Relaxed structures from a DFT study of these cases:
- a Si vacancy near the interface of nitrided SiO2 on 4H-SiC(11-20)
- a Si vacancy with added 4 H near the interface of nitrided SiO2 on 4H-SiC(11-20)

They can include metastable forms and reference structures, such as a clean host or a free molecule. Learned potentials proposed many of the starting structures, and made any amorphous part.

A periodic cell (C68H8N12O60Si106), relaxed in r2SCAN:
254
Lattice="10.6618 0 0 0 10.0772 0 0.2082 1.0451 27.3764" pbc="T T T"
Si 2.638 0.174 0.596
C 2.727 2.135 0.558
Si 0.952 2.886 0.633
Si 8.018 0.405 0.725
Si 9.954 5.391 0.678
Si 6.2 7.821 0.708
C 6.305 9.694 0.697
Si 6.271 2.859 0.778
N 0.88 4.649 0.848
Si 4.591 5.292 0.773
Si 0.937 7.847 0.77
N 1.008 9.61 0.846
N 7.857 2.156 0.903
N 6.216 4.612 0.891
N 4.626 7.044 0.901
N 10.011 7.142 0.894
C 0.045 2.134 2.128
C 8.938 4.673 2.119
C 7.208 7.177 2.147
C 3.621 9.665 2.124
Si 0.078 0.245 2.168
Si 5.379 0.269 2.196
C 5.351 2.153 2.239
Si 3.586 2.751 2.199
Si 8.915 2.783 2.172
C 3.586 4.648 2.215
Si 1.823 5.279 2.2
Si 7.168 5.29 2.193
C 1.877 7.16 2.217
Si 3.648 7.759 2.205
Si 8.982 7.805 2.177
C 8.965 9.706 2.153
Si 2.723 0.225 3.708
Si 8.072 0.255 3.732
C 2.698 2.125 3.723
C 8.068 2.158 3.746
Si 0.922 2.759 3.719
C 0.939 4.652 3.744
Si 9.826 5.29 3.723
C 9.834 7.191 3.745
Si 6.301 7.805 3.728
C 0.942 9.694 3.736
C 6.289 9.698 3.724
Si 6.275 2.774 3.759
C 6.289 4.667 3.753
Si 4.498 5.281 3.758
C 4.52 7.182 3.762
Si 0.961 7.801 3.752
Si 0.064 0.247 5.28
Si 5.397 0.247 5.268
C 0.054 2.141 5.272
C 5.385 2.142 5.283
Si 3.604 2.759 5.272
Si 8.943 2.769 5.286
C 3.608 4.648 5.286
C 8.943 4.659 5.269
Si 1.831 5.281 5.282
Si 7.168 5.291 5.285
C 1.845 7.178 5.285
C 7.179 7.185 5.268
Si 3.624 7.804 5.288
Si 8.953 7.807 5.282
C 3.617 9.693 5.261
C 8.949 9.696 5.274
C 2.721 2.141 6.816
C 8.053 2.145 6.825
Si 0.945 2.765 6.814
Si 6.274 2.768 6.819
C 0.947 4.654 6.82
C 6.279 4.657 6.821
Si 4.501 5.286 6.823
Si 9.836 5.289 6.813
C 4.507 7.182 6.824
C 9.841 7.183 6.817
Si 0.956 7.805 6.821
Si 6.283 7.807 6.804
C 0.951 9.694 6.823
C 6.281 9.695 6.807
Si 2.727 10.324 6.812
Si 8.058 10.327 6.816
C 5.385 2.142 8.349
C 7.175 7.186 8.332
Si 5.391 10.326 8.346
C 10.719 2.142 8.355
Si 3.61 2.768 8.361
Si 8.943 2.766 8.364
C 3.615 4.657 8.358
C 8.945 4.656 8.354
Si 1.839 5.287 8.357
Si 7.17 5.292 8.353
C 1.846 7.182 8.352
Si 3.622 7.806 8.368
Si 8.95 7.805 8.351
C 3.614 9.697 8.355
C 8.948 9.695 8.357
Si 0.063 10.325 8.368
C 2.719 2.145 9.907
C 8.049 2.142 9.908
Si 0.943 2.764 9.897
Si 6.271 2.777 9.879
C 0.95 4.652 9.894
C 6.281 4.654 9.886
Si 4.505 5.295 9.897
Si 9.838 5.283 9.891
C 4.514 7.188 9.905
C 9.849 7.18 9.882
Si 0.964 7.804 9.89
Si 6.287 7.806 9.869
C 0.951 9.694 9.917
C 6.281 9.699 9.882
Si 2.73 10.324 9.908
Si 8.057 10.325 9.897
C 7.243 7.14 11.336
C 10.717 2.136 11.438
C 5.382 2.189 11.41
Si 3.597 2.796 11.445
C 8.943 4.634 11.438
C 3.629 4.673 11.433
Si 1.847 5.292 11.424
Si 7.173 5.274 11.415
C 1.841 7.193 11.412
Si 8.972 7.812 11.411
C 8.946 9.699 11.445
Si 5.386 10.373 11.396
Si 8.936 2.748 11.454
Si 3.669 7.798 11.495
C 3.616 9.714 11.451
Si 10.727 10.317 11.469
H 6.613 7.458 12.167
Si 9.854 5.274 12.946
C 8.035 2.14 13.04
C 2.679 2.168 13.032
Si 0.91 2.739 12.999
Si 6.253 2.789 12.971
C 0.941 4.644 12.978
C 6.286 4.688 13.015
Si 4.479 5.373 12.995
C 4.495 7.178 13.012
C 9.862 7.166 12.961
Si 1.007 7.796 12.977
H 6.025 8.809 13.026
C 6.272 9.875 12.952
Si 8.07 10.312 13.004
Si 2.718 10.356 12.995
C 0.957 9.687 13.071
H 6.565 7.444 14.054
N 10.603 2.01 14.323
N 5.23 2.216 14.283
N 3.495 4.658 14.318
N 1.964 7.144 14.291
Si 1.894 5.402 14.413
Si 3.602 7.834 14.428
N 9.026 9.589 14.361
Si 5.324 10.537 14.387
Si 9.021 2.744 14.531
Si 3.637 2.92 14.464
Si 7.26 5.214 14.498
Si 9.054 7.853 14.456
C 3.649 9.719 14.478
C 9.027 4.649 14.556
N 7.355 7.098 14.632
Si 10.632 10.344 14.557
H 3.118 10.058 15.377
H 7.072 7.305 15.596
O 6.324 10.107 15.587
O 0.942 5.126 15.74
H 8.441 2.256 15.803
O 6.466 4.825 15.843
O 9.706 7.108 15.767
Si 10.017 5.482 15.928
O 4.188 7.352 15.889
O 3.131 2.542 15.992
O 0.452 9.899 16.079
O 4.134 4.694 17.153
Si 5.717 5.032 17.25
Si 6.374 10.035 17.172
Si 3.313 3.322 17.413
O 9.534 5.048 17.411
Si 4.623 7.608 17.41
O 5.127 9.127 17.646
O 7.75 9.326 17.581
O 5.863 6.582 17.684
Si 0.536 9.96 17.713
O 6.412 1.434 17.773
O 0.397 1.428 18.134
O 1.884 3.577 18.092
O 6.37 4.017 18.314
O 1.952 9.407 18.267
O 4.201 2.493 18.501
O 3.443 7.317 18.472
O 10.066 9.135 18.55
Si 5.804 2.562 18.735
Si 0.939 2.649 19.023
Si 9.868 5.006 18.995
Si 8.516 9.27 19.002
O 0.43 6.027 19.315
Si 2.748 8.49 19.345
O 10.307 3.518 19.448
O 7.885 8.004 19.782
O 8.611 5.478 19.909
O 8.249 10.576 19.934
O 3.938 9.303 20.069
O 6.275 2.3 20.239
O 1.813 2.147 20.281
O 1.787 7.888 20.501
Si 0.657 6.771 20.741
Si 8.428 6.854 20.77
Si 7.197 1.184 20.969
O 9.898 7.394 21.224
Si 4.557 9.764 21.484
O 6.146 10.12 21.465
O 3.75 1.031 21.845
Si 2.353 1.824 21.755
O 1.034 5.694 21.895
O 7.46 6.621 22.031
O 8.053 1.95 22.114
O 1.179 0.96 22.473
O 4.295 8.569 22.54
O 2.65 3.159 22.626
O 9.685 4.099 22.634
O 7.006 4.211 22.93
Si 8.327 3.266 23.031
Si 0.179 5.14 23.161
Si 6.839 5.787 23.292
O 5.303 6.295 23.555
Si 4.94 7.872 23.845
O 10.173 6.353 23.963
O 6.393 8.524 24.051
Si 1.028 10.834 24.072
Si 2.32 3.385 24.196
O 1.203 4.534 24.245
O 10.139 10.712 24.436
O 1.919 9.579 24.521
O 8.588 2.781 24.561
O 7.69 5.974 24.667
O 1.654 2.051 24.82
O 8.887 8.253 25.036
O 7.563 10.519 25.003
O 3.607 3.745 25.084
Si 9.098 6.654 25.112
O 4.013 8.215 25.139
Si 8.898 1.328 25.19
Si 7.433 8.931 25.192
Si 2.857 9.169 25.773
Si 4.049 3.997 26.617
O 9.542 6.124 26.575
O 6.91 8.4 26.618
O 3.398 10.491 26.611
O 9.171 1.316 26.775
O 5.602 3.479 26.823
H 0.416 3.62 26.775
O 4.117 5.626 26.838
O 1.89 8.368 26.794
H 5.975 11.087 27.182

A periodic cell (C68H8N12O60Si106, charge +4, net moment 2 μB), relaxed in r2SCAN:
254
Lattice="10.6618 0 0 0 10.0772 0 0.2082 1.0451 27.3764" pbc="T T T"
Si 2.638 0.17 0.58
C 2.732 2.127 0.551
Si 0.957 2.878 0.616
Si 8.021 0.392 0.715
Si 9.959 5.385 0.665
Si 6.197 7.815 0.689
C 6.307 9.686 0.694
Si 6.279 2.849 0.764
N 0.881 4.639 0.844
Si 4.594 5.282 0.757
Si 0.937 7.841 0.752
N 1.01 9.603 0.847
N 7.862 2.143 0.903
N 6.218 4.601 0.888
N 4.627 7.033 0.902
N 10.015 7.134 0.894
C 0.05 2.124 2.126
C 8.941 4.663 2.115
C 7.208 7.168 2.141
C 3.622 9.655 2.123
Si 0.078 0.237 2.153
Si 5.378 0.261 2.183
C 5.355 2.143 2.238
Si 3.59 2.74 2.182
Si 8.922 2.773 2.155
C 3.589 4.637 2.21
Si 1.827 5.27 2.181
Si 7.173 5.282 2.175
C 1.878 7.15 2.211
Si 3.647 7.75 2.189
Si 8.982 7.796 2.161
C 8.966 9.696 2.156
Si 2.723 0.215 3.69
Si 8.073 0.244 3.715
C 2.701 2.113 3.723
C 8.07 2.145 3.745
Si 0.927 2.748 3.699
Si 6.279 2.762 3.741
C 0.941 4.639 3.74
Si 4.501 5.27 3.738
Si 9.829 5.277 3.7
C 9.835 7.177 3.742
Si 0.961 7.789 3.731
Si 6.301 7.794 3.706
C 0.943 9.681 3.737
C 6.291 9.685 3.727
C 6.29 4.655 3.751
C 4.522 7.17 3.762
Si 5.395 0.235 5.25
Si 0.064 0.235 5.26
C 0.057 2.127 5.273
C 5.386 2.127 5.287
Si 3.607 2.746 5.252
Si 8.947 2.755 5.263
C 3.611 4.635 5.287
C 8.946 4.643 5.267
Si 1.835 5.267 5.258
Si 7.173 5.276 5.261
C 1.848 7.164 5.283
C 7.182 7.17 5.27
Si 3.623 7.793 5.266
Si 8.955 7.795 5.257
C 3.617 9.68 5.267
C 8.949 9.681 5.279
C 2.723 2.129 6.826
C 8.052 2.127 6.827
Si 0.948 2.751 6.792
Si 6.277 2.751 6.797
C 0.951 4.638 6.821
C 6.28 4.64 6.821
Si 4.505 5.271 6.799
Si 9.842 5.27 6.782
C 4.511 7.168 6.832
C 9.846 7.164 6.814
Si 0.959 7.791 6.793
Si 6.282 7.794 6.775
C 0.95 9.678 6.831
C 6.279 9.679 6.821
Si 2.723 10.314 6.792
Si 8.055 10.313 6.793
Si 8.945 2.743 8.336
Si 3.609 2.757 8.345
Si 1.843 5.268 8.329
Si 7.179 5.265 8.318
C 7.183 7.162 8.339
Si 3.621 7.8 8.337
Si 8.959 7.788 8.312
Si 5.382 10.311 8.328
Si 10.718 10.311 8.345
C 5.385 2.125 8.364
C 10.719 2.124 8.362
C 3.62 4.645 8.368
C 8.948 4.632 8.351
C 1.855 7.164 8.356
C 3.606 9.687 8.377
C 8.944 9.672 8.367
Si 6.283 7.794 9.805
C 2.716 2.148 9.933
C 8.042 2.11 9.911
Si 0.934 2.745 9.881
Si 6.271 2.752 9.864
C 0.957 4.631 9.897
C 6.286 4.647 9.891
Si 9.849 5.246 9.856
Si 4.509 5.278 9.877
C 9.856 7.145 9.867
C 4.537 7.177 9.933
Si 0.968 7.788 9.856
C 0.933 9.676 9.933
C 6.278 9.661 9.922
Si 2.704 10.333 9.891
Si 8.049 10.302 9.873
N 7.301 7.078 11.251
C 5.383 2.167 11.439
Si 8.919 2.704 11.432
C 8.942 4.603 11.435
Si 7.196 5.226 11.375
Si 1.851 5.265 11.4
C 1.847 7.173 11.418
Si 3.611 7.84 11.413
Si 9.018 7.757 11.361
Si 5.349 10.342 11.391
C 10.7 2.104 11.453
Si 3.594 2.79 11.457
C 3.653 4.697 11.465
C 8.905 9.627 11.473
C 3.577 9.722 11.476
Si 10.704 10.292 11.463
H 6.801 7.441 12.115
Si 9.87 5.211 12.928
C 9.853 7.112 12.918
Si 0.971 7.771 12.944
C 7.98 2.065 13.05
Si 0.889 2.701 13.003
Si 6.254 2.82 12.958
C 0.954 4.605 12.961
C 6.333 4.764 13.016
Si 4.54 5.382 12.986
C 6.144 9.631 13.032
Si 7.971 10.229 12.96
Si 2.682 10.357 13.019
C 2.673 2.165 13.088
C 4.584 7.351 13.062
C 0.925 9.65 13.096
C 5.797 8.194 13.225
N 1.974 7.109 14.239
N 10.561 1.95 14.332
N 5.227 2.232 14.281
N 3.534 4.727 14.331
Si 1.872 5.36 14.377
Si 8.885 7.515 14.432
N 8.919 9.457 14.428
Si 5.238 10.566 14.372
Si 8.995 2.713 14.511
Si 3.634 2.959 14.505
Si 7.381 5.432 14.47
Si 3.495 7.872 14.468
C 9.066 4.589 14.559
C 3.607 9.722 14.609
Si 10.662 10.301 14.589
H 8.451 9.702 15.307
H 3.048 10.114 15.466
H 6.887 1.28 15.666
O 0.995 5.096 15.733
O 9.748 7.026 15.741
O 6.42 10.485 15.682
H 8.374 2.199 15.785
O 6.509 5.139 15.808
H 3.925 6.119 15.915
O 4.074 7.113 15.938
O 3.2 2.621 16.049
Si 10.057 5.407 15.966
O 0.41 9.879 16.105
O 4.223 4.778 17.102
Si 5.839 5.079 17.266
O 5.042 9.076 17.305
Si 6.32 10.027 17.337
O 9.574 4.994 17.43
Si 3.334 3.438 17.477
Si 4.606 7.548 17.544
O 7.713 9.347 17.618
O 5.863 6.602 17.83
Si 0.541 10.023 17.762
O 6.227 1.376 17.961
O 0.443 1.514 18.069
O 1.888 3.677 18.096
O 6.493 3.963 18.192
O 1.961 9.45 18.275
O 3.361 7.328 18.484
O 4.213 2.709 18.621
O 10.046 9.214 18.553
Si 5.806 2.65 18.866
Si 0.958 2.708 19.042
Si 9.883 5.041 19.04
Si 8.52 9.318 19.079
O 0.431 6.086 19.324
Si 2.723 8.542 19.4
O 10.323 3.553 19.482
O 7.862 8.051 19.804
O 8.591 5.534 19.876
O 8.236 10.663 19.917
O 4.031 9.274 19.996
O 1.838 2.151 20.249
O 6.346 2.441 20.33
O 1.761 7.96 20.534
Si 0.643 6.814 20.779
Si 8.41 6.882 20.799
Si 7.229 1.252 21.035
O 9.877 7.446 21.215
O 6.16 10.17 21.416
Si 4.584 9.767 21.471
O 3.743 1.021 21.749
Si 2.352 1.829 21.752
O 1.026 5.724 21.895
O 7.434 6.624 22.027
O 8.108 1.959 22.169
O 1.181 0.958 22.446
O 4.32 8.565 22.497
O 2.667 3.159 22.608
O 9.707 4.12 22.653
O 7.023 4.215 22.936
Si 8.356 3.295 23.088
Si 0.197 5.162 23.189
Si 6.831 5.786 23.311
O 5.297 6.298 23.553
Si 4.944 7.877 23.836
O 10.184 6.381 23.967
O 6.395 8.541 24.025
Si 1.017 10.84 24.056
Si 2.337 3.39 24.186
O 1.249 4.565 24.239
O 10.127 10.724 24.407
O 1.911 9.588 24.503
O 8.608 2.808 24.61
O 7.697 5.988 24.665
O 1.643 2.063 24.79
O 8.884 8.272 25.036
O 7.557 10.538 25.002
O 3.631 3.721 25.071
Si 9.101 6.676 25.113
O 4.008 8.228 25.112
Si 8.903 1.33 25.198
Si 7.428 8.947 25.179
Si 2.849 9.174 25.753
Si 4.06 3.984 26.602
O 9.54 6.125 26.571
O 6.894 8.399 26.599
O 3.395 10.489 26.602
O 9.187 1.287 26.783
O 5.61 3.463 26.822
H 0.411 3.607 26.767
O 4.12 5.613 26.831
O 1.891 8.366 26.781
H 5.977 11.083 27.18

A periodic cell (C68H8N12O60Si106, charge +4, net moment 2 μB), relaxed in r2SCAN:
254
Lattice="10.6618 0 0 0 10.0772 0 0.2082 1.0451 27.3764" pbc="T T T"
Si 2.64 0.166 0.587
C 2.733 2.123 0.554
Si 0.958 2.873 0.622
Si 8.021 0.387 0.722
Si 9.961 5.381 0.671
Si 6.195 7.811 0.694
C 6.308 9.681 0.697
Si 6.281 2.844 0.767
N 0.882 4.635 0.845
Si 4.596 5.277 0.761
Si 0.939 7.837 0.758
N 1.012 9.598 0.848
N 7.865 2.138 0.903
N 6.22 4.597 0.888
N 4.627 7.029 0.902
N 10.016 7.129 0.895
C 0.051 2.119 2.128
C 8.943 4.658 2.117
C 7.209 7.163 2.14
C 3.624 9.651 2.125
Si 0.08 0.232 2.157
Si 5.38 0.256 2.187
C 5.357 2.138 2.239
Si 3.592 2.736 2.186
Si 8.923 2.768 2.159
C 3.591 4.632 2.212
Si 1.829 5.265 2.184
Si 7.174 5.277 2.178
C 1.88 7.145 2.213
Si 3.649 7.745 2.193
Si 8.984 7.791 2.164
C 8.969 9.691 2.158
Si 2.725 0.209 3.694
Si 8.075 0.239 3.719
C 2.704 2.108 3.724
C 8.072 2.14 3.746
Si 0.929 2.743 3.703
Si 6.281 2.758 3.744
C 0.943 4.634 3.742
Si 4.504 5.265 3.74
Si 9.831 5.273 3.704
C 9.838 7.172 3.743
Si 0.963 7.784 3.735
Si 6.305 7.789 3.709
C 0.946 9.676 3.738
C 6.293 9.68 3.728
C 6.293 4.65 3.751
C 4.525 7.165 3.762
Si 0.067 0.229 5.263
Si 5.399 0.229 5.253
C 0.06 2.122 5.275
C 5.389 2.122 5.287
Si 3.61 2.741 5.254
Si 8.95 2.75 5.266
C 3.613 4.63 5.287
C 8.948 4.638 5.269
Si 1.838 5.263 5.261
Si 7.175 5.272 5.263
C 1.851 7.159 5.284
C 7.184 7.165 5.267
Si 3.627 7.787 5.27
Si 8.958 7.789 5.261
C 3.621 9.675 5.267
C 8.953 9.676 5.279
C 2.726 2.122 6.826
C 8.056 2.121 6.827
Si 0.951 2.746 6.793
Si 6.281 2.746 6.799
C 0.954 4.633 6.822
C 6.284 4.634 6.821
Si 4.51 5.267 6.799
Si 9.844 5.267 6.787
C 4.517 7.162 6.83
C 9.851 7.159 6.815
Si 0.964 7.785 6.796
Si 6.29 7.788 6.781
C 0.955 9.672 6.831
C 6.283 9.674 6.818
Si 2.728 10.307 6.794
Si 8.059 10.307 6.795
Si 8.947 2.741 8.337
Si 3.617 2.75 8.342
Si 1.849 5.264 8.329
Si 7.18 5.271 8.32
C 7.179 7.163 8.333
Si 3.635 7.791 8.342
Si 8.959 7.777 8.318
Si 5.393 10.298 8.332
Si 10.72 10.304 8.344
C 5.39 2.116 8.364
C 10.722 2.118 8.362
C 3.623 4.638 8.365
C 8.95 4.628 8.355
C 1.865 7.159 8.356
C 3.614 9.679 8.375
C 8.948 9.666 8.366
C 2.718 2.139 9.93
C 8.045 2.105 9.91
Si 0.937 2.738 9.879
Si 6.277 2.754 9.86
C 0.959 4.624 9.898
C 6.287 4.641 9.892
Si 4.517 5.277 9.866
Si 9.851 5.251 9.857
C 9.872 7.146 9.871
C 4.546 7.17 9.934
Si 0.97 7.781 9.852
Si 6.329 7.757 9.871
C 6.285 9.647 9.917
C 0.941 9.67 9.931
Si 2.71 10.323 9.884
Si 8.05 10.293 9.87
N 7.321 7.057 11.207
Si 8.943 7.723 11.348
C 5.385 2.156 11.434
Si 8.921 2.705 11.424
Si 3.601 2.78 11.443
C 8.943 4.598 11.443
Si 1.852 5.26 11.393
Si 7.206 5.31 11.35
C 1.854 7.165 11.418
Si 3.623 7.831 11.406
Si 5.363 10.325 11.379
C 10.701 2.094 11.452
C 3.649 4.684 11.455
C 8.914 9.612 11.463
C 3.584 9.714 11.472
Si 10.699 10.278 11.451
Si 6.262 2.812 12.938
Si 9.874 5.206 12.922
Si 4.552 5.394 12.931
C 9.851 7.1 12.916
Si 0.97 7.759 12.933
Si 7.968 10.209 12.928
C 7.981 2.051 13.045
Si 0.887 2.688 12.996
C 0.964 4.592 12.976
C 6.335 4.754 12.999
C 6.157 9.613 13.016
Si 2.686 10.348 13.002
C 2.671 2.156 13.081
C 4.604 7.343 13.068
C 0.93 9.638 13.095
C 5.824 8.178 13.216
N 1.981 7.098 14.239
N 10.56 1.939 14.337
N 5.236 2.229 14.279
N 3.594 4.719 14.346
Si 5.252 10.554 14.338
Si 1.889 5.356 14.379
Si 7.409 5.474 14.37
Si 8.914 7.524 14.422
Si 3.497 7.884 14.436
N 8.919 9.433 14.424
Si 8.987 2.689 14.502
Si 3.637 2.932 14.481
C 9.04 4.572 14.59
C 3.616 9.727 14.594
Si 10.665 10.287 14.581
H 5.348 4.874 15.221
H 8.453 9.684 15.3
H 3.057 10.116 15.453
H 6.956 1.252 15.591
O 6.454 10.476 15.649
O 1.004 5.095 15.739
O 6.206 5.073 15.703
H 8.369 2.167 15.78
O 9.739 7.018 15.75
O 3.218 2.639 16.047
Si 10.062 5.401 15.971
O 3.999 7.197 16.002
H 3.697 6.255 16.094
O 0.401 9.868 16.107
O 4.14 4.824 17.193
O 5.054 9.173 17.337
Si 6.363 10.088 17.307
O 9.585 4.988 17.441
Si 5.731 5.127 17.358
Si 3.307 3.409 17.491
Si 4.619 7.652 17.558
O 7.719 9.354 17.622
O 5.891 6.673 17.751
Si 0.532 9.989 17.76
O 6.323 1.462 17.888
O 0.424 1.473 18.105
O 1.868 3.628 18.113
O 6.483 4.033 18.204
O 1.957 9.41 18.263
O 4.243 2.692 18.599
O 3.446 7.359 18.563
O 10.044 9.174 18.558
Si 5.836 2.663 18.85
Si 0.94 2.667 19.071
Si 9.894 5.027 19.054
Si 8.521 9.301 19.085
O 0.447 6.062 19.344
Si 2.723 8.566 19.434
O 10.314 3.532 19.498
O 7.85 8.034 19.798
O 8.596 5.525 19.878
O 8.243 10.646 19.925
O 3.99 9.361 20.027
O 1.849 2.127 20.264
O 6.375 2.446 20.307
O 1.759 7.959 20.549
Si 0.645 6.808 20.795
Si 8.408 6.873 20.802
Si 7.243 1.254 21.04
O 9.875 7.445 21.207
O 6.157 10.192 21.42
Si 4.578 9.803 21.505
O 3.758 1.062 21.826
Si 2.347 1.838 21.784
O 1.028 5.73 21.918
O 7.431 6.618 22.026
O 8.119 1.97 22.165
O 1.178 0.953 22.457
O 4.322 8.572 22.495
O 2.625 3.187 22.618
O 9.707 4.129 22.662
O 7.021 4.216 22.939
Si 8.358 3.302 23.099
Si 0.193 5.17 23.212
Si 6.827 5.787 23.319
O 5.293 6.301 23.548
Si 4.943 7.88 23.839
O 10.173 6.396 23.969
O 6.395 8.542 24.02
Si 1.01 10.837 24.07
Si 2.321 3.399 24.208
O 1.234 4.576 24.273
O 10.118 10.723 24.406
O 1.908 9.587 24.511
O 8.606 2.808 24.615
O 7.694 5.991 24.669
O 1.631 2.065 24.798
O 8.878 8.279 25.042
O 7.548 10.543 24.997
O 3.627 3.72 25.076
Si 9.095 6.683 25.125
O 4.005 8.23 25.11
Si 8.896 1.328 25.204
Si 7.42 8.952 25.183
Si 2.848 9.173 25.762
Si 4.061 3.981 26.609
O 9.54 6.125 26.574
O 6.881 8.399 26.595
O 3.396 10.489 26.603
O 9.184 1.279 26.785
O 5.611 3.46 26.821
H 0.412 3.602 26.772
O 4.122 5.61 26.831
O 1.892 8.361 26.784
H 5.978 11.08 27.184
